Relaxed structures from a DFT study of a 4-layer stack of BN in Ab Bc Ca Bc stacking; sites lettered from the bottom, anions in capitals

They can include metastable forms, forms that only their symmetry keeps from distorting, and reference structures, such as a clean host or a free molecule. Many lattices were held, and may come from another functional.

A free-standing sheet (4 B and 4 N atoms), relaxed in r2SCAN+rVV10:
8
Lattice="2.1632 -1.2489 0 2.1632 1.2489 0 0 0 24" pbc="T T F"
N 0 0 7.088
B 1.442 0 7.09
N 1.442 0 10.367
B 2.884 0 10.367
B 0 0 13.633
N 2.884 0 13.633
N 1.442 0 16.912
B 2.884 0 16.91

A free-standing sheet (4 B and 4 N atoms), relaxed in rev-vdW-DF2:
8
Lattice="2.1726 -1.2544 0 2.1726 1.2544 0 0 0 24" pbc="T T F"
N 0 0 7.095
B 1.448 0 7.097
N 1.448 0 10.369
B 2.897 0 10.369
B 0 0 13.631
N 2.897 0 13.631
N 1.448 0 16.904
B 2.897 0 16.903

A free-standing sheet (4 B and 4 N atoms), relaxed in optB86b-vdW:
8
Lattice="2.1739 -1.2551 0 2.1739 1.2551 0 0 0 24" pbc="T T F"
N 0 0 7.116
B 1.449 0 7.117
N 1.449 0 10.375
B 2.899 0 10.376
B 0 0 13.625
N 2.899 0 13.625
N 1.449 0 16.884
B 2.899 0 16.883

A free-standing sheet (4 B and 4 N atoms), relaxed in LDA:
8
Lattice="2.156 -1.2447 0 2.156 1.2447 0 0 0 24" pbc="T T F"
N 0 0 7.155
B 1.437 0 7.157
N 1.437 0 10.383
B 2.875 0 10.384
B 0 0 13.617
N 2.875 0 13.617
N 1.437 0 16.845
B 2.875 0 16.842
